Relaxed crystal structures

CaNCl (C2/m), relaxed in r2SCAN:
{"group": "C2/m", "cell": {"a": 6.779, "b": 3.837, "c": 9.546, "beta": 100.06}, "sites": [["Ca", "4i", 0.413, 0, 0.165], ["Cl", "4i", 0.792, 0, 0.3264], ["N", "4i", 0.0855, 0, 0.0363]]}

SrNI (C2/m), relaxed in r2SCAN:
{"group": "C2/m", "cell": {"a": 7.62, "b": 4.288, "c": 11.073, "beta": 100.76}, "sites": [["Sr", "4i", 0.4012, 0, 0.1425], ["I", "4i", 0.7871, 0, 0.3287], ["N", "4i", 0.0795, 0, 0.0261]]}

SrNF (C2/m), relaxed in r2SCAN:
{"group": "C2/m", "cell": {"a": 6.929, "b": 3.988, "c": 6.862, "beta": 95.99}, "sites": [["Sr", "4i", 0.6465, 0, 0.2474], ["F", "4i", 0.319, 0, 0.3834], ["N", "4i", 0.9313, 0, 0.0514]]}

BaNF (C2/m), relaxed in r2SCAN:
{"group": "C2/m", "cell": {"a": 7.314, "b": 4.31, "c": 7.292, "beta": 95.73}, "sites": [["Ba", "4i", 0.6459, 0, 0.2462], ["F", "4i", 0.3145, 0, 0.3847], ["N", "4i", 0.934, 0, 0.0458]]}

BaCaN (R3m), relaxed in r2SCAN:
{"group": "R3m", "cell": {"a": 3.78, "c": 21.176}, "sites": [["Ca", "3a", 0, 0, 0.277], ["Ba", "3a", 0, 0, 0.7406], ["N", "3a", 0, 0, 0.0013]]}
